Relaxed crystal structures

RhMo3O12 (P1), relaxed in r2SCAN+U:
{"group": "P1", "cell": {"a": 5.145, "b": 5.155, "c": 9.261, "alpha": 76.91, "beta": 75.79, "gamma": 61.32}, "sites": [["Rh", "1a", 0, 0, 0], ["Mo", "1a", 0.2632, 0.1924, 0.2666], ["Mo", "1a", 0.4843, 0.4684, 0.5171], ["Mo", "1a", 0.7414, 0.7203, 0.7679], ["O", "1a", 0.0349, 0.6613, 0.1129], ["O", "1a", 0.1353, 0.6997, 0.6113], ["O", "1a", 0.2532, 0.0631, 0.0968], ["O", "1a", 0.3254, 0.4529, 0.349], ["O", "1a", 0.3815, 0.7696, 0.8596], ["O", "1a", 0.4898, 0.858, 0.3622], ["O", "1a", 0.541, 0.116, 0.6115], ["O", "1a", 0.6459, 0.239, 0.1039], ["O", "1a", 0.7237, 0.5332, 0.6051], ["O", "1a", 0.7845, 0.9616, 0.8613], ["O", "1a", 0.904, 0.2608, 0.3603], ["O", "1a", 0.9745, 0.3738, 0.8585]]}

Fe2MoO6 (Cmc21), relaxed in r2SCAN+U:
{"group": "Cmc2_1", "cell": {"a": 17.449, "b": 5.716, "c": 5.356}, "sites": [["Fe", "8b", 0.2019, 0.1627, 0.2815], ["Mo", "4a", 0, 0.2582, 0.3145], ["O", "8b", 0.2305, 0.125, 0.6244], ["O", "8b", 0.1041, 0.239, 0.2208], ["O", "4a", 0, 0.5253, 0.4673], ["O", "4a", 0, 0.0609, 0.5589]]}

Fe2MoO6 (Cmc21), relaxed in HSE06:
{"group": "Cmc2_1", "cell": {"a": 17.279, "b": 5.762, "c": 5.384}, "sites": [["Fe", "8b", 0.203, 0.1623, 0.2815], ["Mo", "4a", 0, 0.2565, 0.3325], ["O", "8b", 0.232, 0.121, 0.6218], ["O", "8b", 0.1041, 0.2376, 0.2353], ["O", "4a", 0, 0.5139, 0.4912], ["O", "4a", 0, 0.0563, 0.566]]}

Fe2Mo2O9 (Cmc21), relaxed in r2SCAN+U:
{"group": "Cmc2_1", "cell": {"a": 24.735, "b": 5.628, "c": 5.402}, "sites": [["Fe", "8b", 0.2159, 0.1663, 0.2815], ["Mo", "8b", 0.0738, 0.2576, 0.3126], ["O", "8b", 0.2351, 0.1252, 0.623], ["O", "8b", 0.1475, 0.2549, 0.221], ["O", "8b", 0.0713, 0.5277, 0.4661], ["O", "8b", 0.0763, 0.0566, 0.5539], ["O", "4a", 0, 0.2261, 0.2285]]}

IrMo3O12 (P1), relaxed in r2SCAN+U:
{"group": "P1", "cell": {"a": 5.177, "b": 5.247, "c": 9.228, "alpha": 88.99, "beta": 73.96, "gamma": 60.85}, "sites": [["Ir", "1a", 0, 0, 0], ["Mo", "1a", 0.4691, 0.7714, 0.2548], ["Mo", "1a", 0.4744, 0.271, 0.7594], ["Mo", "1a", 0.9773, 0.5455, 0.5071], ["O", "1a", 0.1916, 0.6249, 0.8653], ["O", "1a", 0.203, 0.1057, 0.3673], ["O", "1a", 0.2604, 0.7792, 0.1214], ["O", "1a", 0.281, 0.2903, 0.62], ["O", "1a", 0.3322, 0.0531, 0.8764], ["O", "1a", 0.3619, 0.5337, 0.3736], ["O", "1a", 0.6954, 0.9166, 0.1116], ["O", "1a", 0.7096, 0.4409, 0.6185], ["O", "1a", 0.7583, 0.1921, 0.8718], ["O", "1a", 0.7923, 0.6837, 0.3627], ["O", "1a", 0.8463, 0.3399, 0.1208], ["O", "1a", 0.8471, 0.8727, 0.6207]]}

MoTcO5 (P-62m), relaxed in r2SCAN+U:
{"group": "P-62m", "cell": {"a": 7.201, "c": 7.012}, "sites": [["Tc", "3f", 0.4527, 0, 0], ["Mo", "3g", 0.2927, 0, 0.5], ["O", "6j", 0.4291, 0.2361, 0], ["O", "3g", 0.7799, 0, 0.5], ["O", "6i", 0.4299, 0, 0.2903]]}
